Relaxed structures: Hf3Ru4Zn

Biaxial strain was applied to Hf3Ru4Zn in the (0001) plane. Positive strain is tensile. Indices refer to the conventional cell of the ordered crystal (R-3m). On the cubic axes of the simpler crystal in which Hf and Zn aren't told apart, (0001) is of the type {111}. The atoms and the rest of the lattice relaxed, so that the only stress is the imposed one.

Hf3Ru4Zn (R-3m), relaxed in r2SCAN:
{"group": "R-3m", "cell": {"a": 4.502, "c": 21.794}, "sites": [["Hf", "3a", 0, 0, 0], ["Hf", "6c", 0, 0, 0.2439], ["Ru", "6c", 0, 0, 0.1227], ["Ru", "6c", 0, 0, 0.3755], ["Zn", "3b", 0, 0, 0.5]]}

Hf3Ru4Zn (R-3m), relaxed in r2SCAN+D3(BJ)-ATM:
{"group": "R-3m", "cell": {"a": 4.493, "c": 21.742}, "sites": [["Hf", "3a", 0, 0, 0], ["Hf", "6c", 0, 0, 0.2438], ["Ru", "6c", 0, 0, 0.1227], ["Ru", "6c", 0, 0, 0.3755], ["Zn", "3b", 0, 0, 0.5]]}

Hf3Ru4Zn (R-3m), +1% biaxial strain in the (0001) plane, relaxed in r2SCAN:
{"group": "R-3m", "cell": {"a": 4.548, "c": 21.613}, "sites": [["Hf", "3a", 0, 0, 0], ["Hf", "6c", 0, 0, 0.2441], ["Ru", "6c", 0, 0, 0.1226], ["Ru", "6c", 0, 0, 0.3755], ["Zn", "3b", 0, 0, 0.5]]}

Hf3Ru4Zn (R-3m), +1% biaxial strain in the (0001) plane, relaxed in PBEsol:
{"group": "R-3m", "cell": {"a": 4.52, "c": 21.5}, "sites": [["Hf", "3a", 0, 0, 0], ["Hf", "6c", 0, 0, 0.2443], ["Ru", "6c", 0, 0, 0.1226], ["Ru", "6c", 0, 0, 0.3755], ["Zn", "3b", 0, 0, 0.5]]}

Hf3Ru4Zn (R-3m), +1% biaxial strain in the (0001) plane, relaxed in r2SCAN+D3(BJ)-ATM:
{"group": "R-3m", "cell": {"a": 4.537, "c": 21.562}, "sites": [["Hf", "3a", 0, 0, 0], ["Hf", "6c", 0, 0, 0.2441], ["Ru", "6c", 0, 0, 0.1226], ["Ru", "6c", 0, 0, 0.3755], ["Zn", "3b", 0, 0, 0.5]]}

Hf3Ru4Zn (R-3m), +1% biaxial strain in the (0001) plane, relaxed in HSE06:
{"group": "R-3m", "cell": {"a": 4.555, "c": 21.542}, "sites": [["Hf", "3a", 0, 0, 0], ["Hf", "6c", 0, 0, 0.244], ["Ru", "6c", 0, 0, 0.1222], ["Ru", "6c", 0, 0, 0.3752], ["Zn", "3b", 0, 0, 0.5]]}

Hf3Ru4Zn (R-3m), +2% biaxial strain in the (0001) plane, relaxed in r2SCAN:
{"group": "R-3m", "cell": {"a": 4.593, "c": 21.448}, "sites": [["Hf", "3a", 0, 0, 0], ["Hf", "6c", 0, 0, 0.2444], ["Ru", "6c", 0, 0, 0.1224], ["Ru", "6c", 0, 0, 0.3754], ["Zn", "3b", 0, 0, 0.5]]}

Hf3Ru4Zn (R-3m), +2% biaxial strain in the (0001) plane, relaxed in PBEsol:
{"group": "R-3m", "cell": {"a": 4.565, "c": 21.339}, "sites": [["Hf", "3a", 0, 0, 0], ["Hf", "6c", 0, 0, 0.2445], ["Ru", "6c", 0, 0, 0.1225], ["Ru", "6c", 0, 0, 0.3754], ["Zn", "3b", 0, 0, 0.5]]}

Hf3Ru4Zn (R-3m), +2% biaxial strain in the (0001) plane, relaxed in r2SCAN+D3(BJ)-ATM:
{"group": "R-3m", "cell": {"a": 4.582, "c": 21.398}, "sites": [["Hf", "3a", 0, 0, 0], ["Hf", "6c", 0, 0, 0.2443], ["Ru", "6c", 0, 0, 0.1225], ["Ru", "6c", 0, 0, 0.3755], ["Zn", "3b", 0, 0, 0.5]]}

Hf3Ru4Zn (R-3m), +2% biaxial strain in the (0001) plane, relaxed in HSE06:
{"group": "R-3m", "cell": {"a": 4.6, "c": 21.392}, "sites": [["Hf", "3a", 0, 0, 0], ["Hf", "6c", 0, 0, 0.2442], ["Ru", "6c", 0, 0, 0.1221], ["Ru", "6c", 0, 0, 0.3752], ["Zn", "3b", 0, 0, 0.5]]}

Hf3Ru4Zn (R-3m), +3% biaxial strain in the (0001) plane, relaxed in r2SCAN:
{"group": "R-3m", "cell": {"a": 4.638, "c": 21.297}, "sites": [["Hf", "3a", 0, 0, 0], ["Hf", "6c", 0, 0, 0.2446], ["Ru", "6c", 0, 0, 0.1224], ["Ru", "6c", 0, 0, 0.3754], ["Zn", "3b", 0, 0, 0.5]]}

Hf3Ru4Zn (R-3m), +3% biaxial strain in the (0001) plane, relaxed in PBEsol:
{"group": "R-3m", "cell": {"a": 4.61, "c": 21.191}, "sites": [["Hf", "3a", 0, 0, 0], ["Hf", "6c", 0, 0, 0.2448], ["Ru", "6c", 0, 0, 0.1224], ["Ru", "6c", 0, 0, 0.3753], ["Zn", "3b", 0, 0, 0.5]]}

Hf3Ru4Zn (R-3m), +3% biaxial strain in the (0001) plane, relaxed in r2SCAN+D3(BJ)-ATM:
{"group": "R-3m", "cell": {"a": 4.627, "c": 21.249}, "sites": [["Hf", "3a", 0, 0, 0], ["Hf", "6c", 0, 0, 0.2446], ["Ru", "6c", 0, 0, 0.1224], ["Ru", "6c", 0, 0, 0.3754], ["Zn", "3b", 0, 0, 0.5]]}

Hf3Ru4Zn (R-3m), +3% biaxial strain in the (0001) plane, relaxed in HSE06:
{"group": "R-3m", "cell": {"a": 4.645, "c": 21.258}, "sites": [["Hf", "3a", 0, 0, 0], ["Hf", "6c", 0, 0, 0.2445], ["Ru", "6c", 0, 0, 0.1221], ["Ru", "6c", 0, 0, 0.3751], ["Zn", "3b", 0, 0, 0.5]]}

Hf3Ru4Zn (R-3m), +3% biaxial strain in the (0001) plane, other dimensions held, relaxed in r2SCAN:
{"group": "R-3m", "cell": {"a": 4.638, "c": 21.794}, "sites": [["Hf", "3a", 0, 0, 0], ["Hf", "6c", 0, 0, 0.2443], ["Ru", "6c", 0, 0, 0.1223], ["Ru", "6c", 0, 0, 0.3754], ["Zn", "3b", 0, 0, 0.5]]}

Hf3Ru4Zn (R-3m), +3% biaxial strain in the (0001) plane, other dimensions held, relaxed in PBEsol:
{"group": "R-3m", "cell": {"a": 4.61, "c": 21.679}, "sites": [["Hf", "3a", 0, 0, 0], ["Hf", "6c", 0, 0, 0.2444], ["Ru", "6c", 0, 0, 0.1223], ["Ru", "6c", 0, 0, 0.3754], ["Zn", "3b", 0, 0, 0.5]]}

Hf3Ru4Zn (R-3m), +3% biaxial strain in the (0001) plane, other dimensions held, relaxed in r2SCAN+D3(BJ)-ATM:
{"group": "R-3m", "cell": {"a": 4.627, "c": 21.742}, "sites": [["Hf", "3a", 0, 0, 0], ["Hf", "6c", 0, 0, 0.2442], ["Ru", "6c", 0, 0, 0.1223], ["Ru", "6c", 0, 0, 0.3754], ["Zn", "3b", 0, 0, 0.5]]}

Hf3Ru4Zn (R-3m), +3% biaxial strain in the (0001) plane, other dimensions held, relaxed in HSE06:
{"group": "R-3m", "cell": {"a": 4.645, "c": 21.712}, "sites": [["Hf", "3a", 0, 0, 0], ["Hf", "6c", 0, 0, 0.2442], ["Ru", "6c", 0, 0, 0.1219], ["Ru", "6c", 0, 0, 0.3751], ["Zn", "3b", 0, 0, 0.5]]}
